Relaxed structures from a DFT study of these cases:
- HfCl4 adsorbed on a full inhibitor layer of iodoethane (bound by EtI → C2H5* + I*; 2.7 per nm²) on bare Cu(111)
- the reaction [I]* + HfCl4 → Cl* + [I]HfCl3 at a full inhibitor layer of iodoethane (bound by EtI → C2H5* + I*; 2.7 per nm²) on bare Cu(111)
- HfCl4 adsorbed on a full inhibitor layer of iodoethane (bound by EtI → C2H5* + I*; 2.7 per nm²), less one molecule per cell, on bare Cu(111)
- the reaction HfCl4 → HfCl3* + Cl* at a full inhibitor layer of iodoethane (bound by EtI → C2H5* + I*; 2.7 per nm²), less one molecule per cell, on bare Cu(111)

They can include metastable forms and reference structures, such as a clean host or a free molecule. Learned potentials proposed many of the starting structures, and made any amorphous part.

A slab (C6Cl4Cu108H15HfI3), relaxed in r2SCAN+rVV10 with the first 54 atoms held:
137
Lattice="13.0813 0 0 -6.5407 11.3288 0 0 0 25" pbc="T T F"
Cu 2.907 0 6
Cu 7.267 0 6
Cu 11.628 0 6
Cu 0.727 1.259 6
Cu 5.087 1.259 6
Cu 9.448 1.259 6
Cu -1.454 2.518 6
Cu 2.907 2.518 6
Cu 7.267 2.518 6
Cu 0.727 3.776 6
Cu 5.087 3.776 6
Cu 9.448 3.776 6
Cu -1.454 5.035 6
Cu 2.907 5.035 6
Cu 7.267 5.035 6
Cu -3.634 6.294 6
Cu 0.727 6.294 6
Cu 5.087 6.294 6
Cu -1.454 7.553 6
Cu 2.907 7.553 6
Cu 7.267 7.553 6
Cu -3.634 8.811 6
Cu 0.727 8.811 6
Cu 5.087 8.811 6
Cu -5.814 10.07 6
Cu -1.453 10.07 6
Cu 2.907 10.07 6
Cu 1.454 0 8.056
Cu 5.814 0 8.056
Cu 10.174 0 8.056
Cu -0.727 1.259 8.056
Cu 3.634 1.259 8.056
Cu 7.994 1.259 8.056
Cu 1.454 2.518 8.056
Cu 5.814 2.518 8.056
Cu 10.174 2.518 8.056
Cu -0.727 3.776 8.056
Cu 3.634 3.776 8.056
Cu 7.994 3.776 8.056
Cu -2.907 5.035 8.056
Cu 1.454 5.035 8.056
Cu 5.814 5.035 8.056
Cu -0.727 6.294 8.056
Cu 3.634 6.294 8.056
Cu 7.994 6.294 8.056
Cu -2.907 7.553 8.056
Cu 1.454 7.553 8.056
Cu 5.814 7.553 8.056
Cu -5.087 8.811 8.056
Cu -0.727 8.811 8.056
Cu 3.634 8.811 8.056
Cu -2.907 10.07 8.056
Cu 1.454 10.07 8.056
Cu 5.814 10.07 8.056
Cu 6.532 1.247 10.081
Cu 2.187 1.278 10.105
Cu 10.904 1.252 10.109
Cu -0.022 2.504 10.081
Cu 4.36 2.496 10.102
Cu 8.716 2.473 10.092
Cu 2.172 3.767 10.078
Cu 6.524 3.768 10.146
Cu 10.9 3.768 10.078
Cu -0.023 5.04 10.113
Cu 4.355 5.031 10.1
Cu 8.688 5.027 10.067
Cu -2.177 6.282 10.123
Cu 2.177 6.275 10.136
Cu -0.012 7.549 10.086
Cu 4.351 7.538 10.081
Cu 8.724 7.54 10.096
Cu 2.185 8.806 10.135
Cu 6.535 8.792 10.105
Cu 4.364 10.05 10.095
Cu -4.368 10.058 10.081
Cu -0.004 10.05 10.098
Cu -2.18 11.313 10.087
Cu 2.173 11.315 10.11
Cu 6.52 11.286 10.143
Cu 6.551 6.277 10.152
Cu -2.202 8.803 10.172
Cu 9.411 3.751 12.038
Cu 2.891 0.026 12.067
Cu 0.716 1.249 12.083
Cu 5.066 1.259 12.12
Cu 7.284 2.487 12.129
Cu 0.706 3.75 12.06
Cu 5.055 3.745 12.148
Cu 0.712 6.247 12.134
Cu 9.443 6.231 12.12
Cu 5.099 6.265 12.121
Cu 7.312 7.533 12.148
Cu 0.738 8.819 12.124
Cu 5.108 8.793 12.107
Cu 0.744 11.319 12.105
Cu 9.476 1.28 12.19
Cu -1.446 2.525 12.153
Cu 2.888 2.539 12.208
Cu -1.496 5.018 12.201
Cu 2.88 4.979 12.169
Cu -1.5 7.543 12.18
Cu 2.899 7.524 12.153
Cu -3.689 8.815 12.221
Cu -5.798 10.07 12.184
Cu -1.476 10.075 12.155
Cu 2.943 10.077 12.155
Cu 5.061 11.327 12.218
Cu 7.27 4.998 12.263
C 3.441 3.699 13.936
C -4.972 9.01 13.946
C 3.652 11.294 13.893
H 9.511 0.801 14.137
H 7.221 9.643 14.135
H 3.039 10.404 14.141
H 4.505 3.705 14.22
H 3.095 4.718 14.186
I 0.121 7.542 14.337
H 7.796 8.014 14.292
I 6.053 0.407 14.38
Cl -1.226 3.793 14.438
I 4.43 7.55 14.362
Hf 9.4 4.353 14.589
H -3.655 10.598 14.645
H 3.017 1.692 14.728
H 1.619 2.772 14.73
Cl 7.002 4.828 14.665
H -2.897 9.008 14.696
H 11.984 0.904 14.751
C -3.843 9.538 14.837
C 11.347 0.029 14.902
C 2.702 2.729 14.871
H 5.432 10.465 14.856
Cl -3.184 6.324 15.728
H 10.944 0.094 15.918
H 2.913 2.99 15.914
H -4.114 9.426 15.894
Cl 9.105 2.555 16.058

A slab (C6Cl4Cu108H15HfI3), relaxed in r2SCAN+rVV10 with the first 54 atoms held:
137
Lattice="13.0813 0 0 -6.5407 11.3288 0 0 0 25" pbc="T T F"
Cu 2.907 0 6
Cu 7.267 0 6
Cu 11.628 0 6
Cu 0.727 1.259 6
Cu 5.087 1.259 6
Cu 9.448 1.259 6
Cu -1.454 2.518 6
Cu 2.907 2.518 6
Cu 7.267 2.518 6
Cu 0.727 3.776 6
Cu 5.087 3.776 6
Cu 9.448 3.776 6
Cu -1.454 5.035 6
Cu 2.907 5.035 6
Cu 7.267 5.035 6
Cu -3.634 6.294 6
Cu 0.727 6.294 6
Cu 5.087 6.294 6
Cu -1.454 7.553 6
Cu 2.907 7.553 6
Cu 7.267 7.553 6
Cu -3.634 8.811 6
Cu 0.727 8.811 6
Cu 5.087 8.811 6
Cu -5.814 10.07 6
Cu -1.453 10.07 6
Cu 2.907 10.07 6
Cu 1.454 0 8.056
Cu 5.814 0 8.056
Cu 10.174 0 8.056
Cu -0.727 1.259 8.056
Cu 3.634 1.259 8.056
Cu 7.994 1.259 8.056
Cu 1.454 2.518 8.056
Cu 5.814 2.518 8.056
Cu 10.174 2.518 8.056
Cu -0.727 3.776 8.056
Cu 3.634 3.776 8.056
Cu 7.994 3.776 8.056
Cu -2.907 5.035 8.056
Cu 1.454 5.035 8.056
Cu 5.814 5.035 8.056
Cu -0.727 6.294 8.056
Cu 3.634 6.294 8.056
Cu 7.994 6.294 8.056
Cu -2.907 7.553 8.056
Cu 1.454 7.553 8.056
Cu 5.814 7.553 8.056
Cu -5.087 8.811 8.056
Cu -0.727 8.811 8.056
Cu 3.634 8.811 8.056
Cu -2.907 10.07 8.056
Cu 1.454 10.07 8.056
Cu 5.814 10.07 8.056
Cu 2.185 1.278 10.1
Cu 6.532 1.253 10.081
Cu 10.899 1.254 10.096
Cu -0.02 2.507 10.075
Cu 4.36 2.501 10.096
Cu 8.706 2.477 10.105
Cu 2.172 3.769 10.074
Cu 10.9 3.771 10.073
Cu -0.019 5.044 10.111
Cu 4.36 5.031 10.098
Cu 8.691 5.026 10.064
Cu -2.173 6.281 10.12
Cu 2.179 6.278 10.136
Cu 6.552 6.276 10.144
Cu -0.01 7.549 10.08
Cu 4.354 7.538 10.079
Cu 8.722 7.539 10.09
Cu -2.209 8.791 10.144
Cu 2.191 8.809 10.129
Cu 6.535 8.795 10.1
Cu -4.369 10.058 10.072
Cu 0 10.055 10.085
Cu 4.365 10.052 10.091
Cu -2.183 11.318 10.078
Cu 2.174 11.317 10.104
Cu 6.521 11.288 10.14
Cu 6.528 3.763 10.165
Cu 9.418 3.754 12.048
Cu 2.891 0.024 12.062
Cu 5.051 1.235 12.11
Cu 0.716 1.255 12.078
Cu -1.448 2.525 12.128
Cu 0.702 3.756 12.061
Cu 9.447 6.241 12.11
Cu 0.712 6.264 12.135
Cu 5.1 6.267 12.116
Cu 7.307 7.533 12.131
Cu 0.742 8.832 12.105
Cu 5.112 8.802 12.103
Cu -1.482 10.062 12.093
Cu 0.729 11.306 12.096
Cu 11.607 0.005 12.206
Cu 9.486 1.277 12.179
Cu 2.883 2.539 12.199
Cu 7.277 2.481 12.179
Cu 5.042 3.744 12.153
Cu -1.496 5.022 12.199
Cu 2.876 4.983 12.162
Cu -1.497 7.549 12.174
Cu 2.905 7.532 12.151
Cu -3.692 8.818 12.211
Cu -5.79 10.069 12.183
Cu 2.946 10.089 12.153
Cu 7.276 5.003 12.255
C 3.469 3.738 13.921
C 3.657 11.321 13.895
C -4.895 9.088 13.966
H 9.524 0.831 14.143
H 4.534 3.779 14.205
H 3.094 4.746 14.175
H 7.278 9.689 14.162
H 3.051 10.43 14.153
I 0.142 7.652 14.332
H 7.919 8.085 14.322
I 6.315 0.903 14.365
Cl -1.113 3.943 14.449
I 4.454 7.568 14.355
Hf 9.51 4.463 14.597
H -3.604 10.726 14.605
H 11.992 0.949 14.721
H 3.112 1.716 14.705
H 1.679 2.75 14.714
Cl 7.104 4.913 14.666
H -2.813 9.152 14.683
C -3.767 9.667 14.826
H 5.47 10.51 14.817
C 11.372 0.063 14.879
C 2.763 2.741 14.852
Cl -3.124 6.444 15.741
H 10.988 0.118 15.903
H 2.967 3.004 15.896
H -4.02 9.577 15.89
Cl 9.275 2.679 16.089

A slab (C6Cl4Cu108H15HfI3), relaxed in r2SCAN+rVV10 with the first 54 atoms held:
137
Lattice="13.0813 0 0 -6.5407 11.3288 0 0 0 25" pbc="T T F"
Cu 2.907 0 6
Cu 7.267 0 6
Cu 11.628 0 6
Cu 0.727 1.259 6
Cu 5.087 1.259 6
Cu 9.448 1.259 6
Cu -1.454 2.518 6
Cu 2.907 2.518 6
Cu 7.267 2.518 6
Cu 0.727 3.776 6
Cu 5.087 3.776 6
Cu 9.448 3.776 6
Cu -1.454 5.035 6
Cu 2.907 5.035 6
Cu 7.267 5.035 6
Cu -3.634 6.294 6
Cu 0.727 6.294 6
Cu 5.087 6.294 6
Cu -1.454 7.553 6
Cu 2.907 7.553 6
Cu 7.267 7.553 6
Cu -3.634 8.811 6
Cu 0.727 8.811 6
Cu 5.087 8.811 6
Cu -5.814 10.07 6
Cu -1.453 10.07 6
Cu 2.907 10.07 6
Cu 1.454 0 8.056
Cu 5.814 0 8.056
Cu 10.174 0 8.056
Cu -0.727 1.259 8.056
Cu 3.634 1.259 8.056
Cu 7.994 1.259 8.056
Cu 1.454 2.518 8.056
Cu 5.814 2.518 8.056
Cu 10.174 2.518 8.056
Cu -0.727 3.776 8.056
Cu 3.634 3.776 8.056
Cu 7.994 3.776 8.056
Cu -2.907 5.035 8.056
Cu 1.454 5.035 8.056
Cu 5.814 5.035 8.056
Cu -0.727 6.294 8.056
Cu 3.634 6.294 8.056
Cu 7.994 6.294 8.056
Cu -2.907 7.553 8.056
Cu 1.454 7.553 8.056
Cu 5.814 7.553 8.056
Cu -5.087 8.811 8.056
Cu -0.727 8.811 8.056
Cu 3.634 8.811 8.056
Cu -2.907 10.07 8.056
Cu 1.454 10.07 8.056
Cu 5.814 10.07 8.056
Cu 2.186 1.272 10.103
Cu 6.54 1.255 10.102
Cu 10.904 1.253 10.108
Cu -0.016 2.507 10.081
Cu 4.36 2.498 10.107
Cu 8.703 2.47 10.105
Cu 6.517 3.738 10.111
Cu 2.155 3.759 10.103
Cu 10.895 3.763 10.088
Cu -0.011 5.032 10.108
Cu 4.359 5.022 10.103
Cu 8.72 5.034 10.063
Cu 2.176 6.269 10.136
Cu 6.537 6.285 10.1
Cu -0.016 7.543 10.083
Cu 4.353 7.529 10.087
Cu 8.723 7.529 10.125
Cu -2.215 8.788 10.137
Cu 2.182 8.798 10.136
Cu 6.536 8.795 10.104
Cu 0 10.05 10.096
Cu 4.356 10.043 10.092
Cu -4.369 10.058 10.075
Cu -2.178 11.319 10.083
Cu 2.17 11.309 10.108
Cu 6.515 11.286 10.141
Cu -2.19 6.273 10.163
Cu 2.915 0.028 12.074
Cu 0.737 1.233 12.065
Cu 5.079 1.224 12.129
Cu 11.62 2.493 12.138
Cu 9.412 3.746 12.065
Cu 0.734 3.755 12.118
Cu 7.263 4.999 12.102
Cu 5.125 6.249 12.14
Cu 0.718 6.288 12.123
Cu 2.91 7.524 12.15
Cu 7.281 7.506 12.137
Cu 0.736 8.839 12.135
Cu 5.112 8.794 12.108
Cu -1.48 10.061 12.087
Cu 0.72 11.319 12.116
Cu 9.472 1.258 12.167
Cu 2.919 2.532 12.206
Cu 7.295 2.546 12.247
Cu 5.089 3.747 12.176
Cu -1.491 5.023 12.166
Cu 2.897 4.986 12.156
Cu 9.422 6.241 12.234
Cu -1.501 7.567 12.165
Cu -3.696 8.83 12.222
Cu -5.786 10.067 12.176
Cu 2.938 10.072 12.159
Cu 5.064 11.312 12.208
C 3.432 3.687 13.924
C 3.691 11.282 13.892
Cl -0.625 3.706 14.016
C -4.883 9.185 13.967
H 9.582 0.811 14.133
H 7.357 9.884 14.144
H 4.488 3.842 14.195
H 2.96 4.659 14.165
H 3.063 10.408 14.155
H 7.817 8.218 14.315
I 6.455 1.139 14.421
I 4.435 7.543 14.355
I 0.084 7.598 14.351
Hf 8.283 4.212 14.518
H -3.412 10.66 14.624
H 12.044 0.869 14.728
H 3.33 1.673 14.778
H 1.775 2.513 14.764
H -2.843 9.001 14.768
H 5.469 10.428 14.84
C 11.399 0.002 14.887
C 2.85 2.647 14.892
Cl -3.5 6.156 14.863
C -3.725 9.639 14.862
Cl 9.541 2.772 15.849
Cl 6.419 4.736 15.812
H 11.007 0.077 15.908
H 3.022 2.975 15.924
H -4.029 9.617 15.916

A slab (C6Cl4Cu108H15HfI3), relaxed in r2SCAN+rVV10 with the first 54 atoms held:
137
Lattice="13.0813 0 0 -6.5407 11.3288 0 0 0 25" pbc="T T F"
Cu 2.907 0 6
Cu 7.267 0 6
Cu 11.628 0 6
Cu 0.727 1.259 6
Cu 5.087 1.259 6
Cu 9.448 1.259 6
Cu -1.454 2.518 6
Cu 2.907 2.518 6
Cu 7.267 2.518 6
Cu 0.727 3.776 6
Cu 5.087 3.776 6
Cu 9.448 3.776 6
Cu -1.454 5.035 6
Cu 2.907 5.035 6
Cu 7.267 5.035 6
Cu -3.634 6.294 6
Cu 0.727 6.294 6
Cu 5.087 6.294 6
Cu -1.454 7.553 6
Cu 2.907 7.553 6
Cu 7.267 7.553 6
Cu -3.634 8.811 6
Cu 0.727 8.811 6
Cu 5.087 8.811 6
Cu -5.814 10.07 6
Cu -1.453 10.07 6
Cu 2.907 10.07 6
Cu 1.454 0 8.056
Cu 5.814 0 8.056
Cu 10.174 0 8.056
Cu -0.727 1.259 8.056
Cu 3.634 1.259 8.056
Cu 7.994 1.259 8.056
Cu 1.454 2.518 8.056
Cu 5.814 2.518 8.056
Cu 10.174 2.518 8.056
Cu -0.727 3.776 8.056
Cu 3.634 3.776 8.056
Cu 7.994 3.776 8.056
Cu -2.907 5.035 8.056
Cu 1.454 5.035 8.056
Cu 5.814 5.035 8.056
Cu -0.727 6.294 8.056
Cu 3.634 6.294 8.056
Cu 7.994 6.294 8.056
Cu -2.907 7.553 8.056
Cu 1.454 7.553 8.056
Cu 5.814 7.553 8.056
Cu -5.087 8.811 8.056
Cu -0.727 8.811 8.056
Cu 3.634 8.811 8.056
Cu -2.907 10.07 8.056
Cu 1.454 10.07 8.056
Cu 5.814 10.07 8.056
Cu 10.898 1.241 10.073
Cu 2.19 1.269 10.102
Cu 6.539 1.255 10.098
Cu -0.002 2.515 10.082
Cu 4.358 2.503 10.099
Cu 8.709 2.474 10.094
Cu 6.515 3.74 10.104
Cu -2.181 3.778 10.079
Cu 2.16 3.765 10.092
Cu -0.01 5.031 10.094
Cu 4.357 5.031 10.095
Cu 8.72 5.036 10.059
Cu 2.171 6.278 10.136
Cu 6.531 6.283 10.08
Cu -4.348 7.533 10.121
Cu -0.008 7.539 10.103
Cu 4.356 7.538 10.077
Cu -2.203 8.804 10.117
Cu 2.18 8.811 10.141
Cu 6.539 8.806 10.098
Cu 4.362 10.047 10.092
Cu -4.365 10.063 10.072
Cu -0.007 10.059 10.097
Cu -2.171 11.311 10.119
Cu 2.17 11.313 10.108
Cu 6.523 11.289 10.143
Cu -2.187 6.28 10.158
Cu 2.901 0.037 12.089
Cu 7.269 0.011 12.114
Cu 5.09 1.25 12.133
Cu 0.717 1.254 12.075
Cu 11.617 2.502 12.07
Cu 0.699 3.723 12.131
Cu 9.437 3.743 12.06
Cu 2.9 4.991 12.128
Cu 7.258 5.004 12.084
Cu 0.706 6.291 12.142
Cu 5.118 6.267 12.128
Cu -1.512 7.549 12.135
Cu 2.898 7.533 12.137
Cu 7.259 7.496 12.085
Cu 0.757 8.818 12.142
Cu 5.115 8.802 12.104
Cu -1.481 10.081 12.149
Cu 9.49 1.261 12.171
Cu 2.915 2.539 12.204
Cu 7.302 2.559 12.2
Cu 5.077 3.761 12.17
Cu -1.5 4.991 12.175
Cu 9.409 6.241 12.232
Cu -3.697 8.841 12.173
Cu -5.772 10.059 12.217
Cu 2.94 10.088 12.162
Cu 5.074 11.326 12.197
C 3.496 3.795 13.894
C 3.693 11.285 13.899
Cl 0.02 4.962 14.017
C -4.813 9.451 13.996
H 3.035 4.778 14.11
H 9.585 0.802 14.17
H 4.551 3.95 14.175
H -4.062 8.662 14.174
H 3.091 10.399 14.175
I 4.372 7.561 14.349
I -0.695 8.781 14.35
H 7.339 8.985 14.349
I 6.595 1.395 14.473
Hf 8.308 4.174 14.5
H -3.447 11.027 14.608
H 12.003 0.954 14.708
H 1.821 2.655 14.735
H 5.602 10.518 14.678
C 11.45 0.019 14.833
H 1.393 0.148 14.763
H 3.377 1.82 14.82
Cl -3.533 6.195 14.768
C 2.894 2.794 14.885
C -4.443 10.649 14.865
Cl 9.806 2.897 15.757
Cl 6.514 4.833 15.844
H 3.038 3.163 15.907
H -4.414 10.363 15.923
H 4.575 11.305 15.876
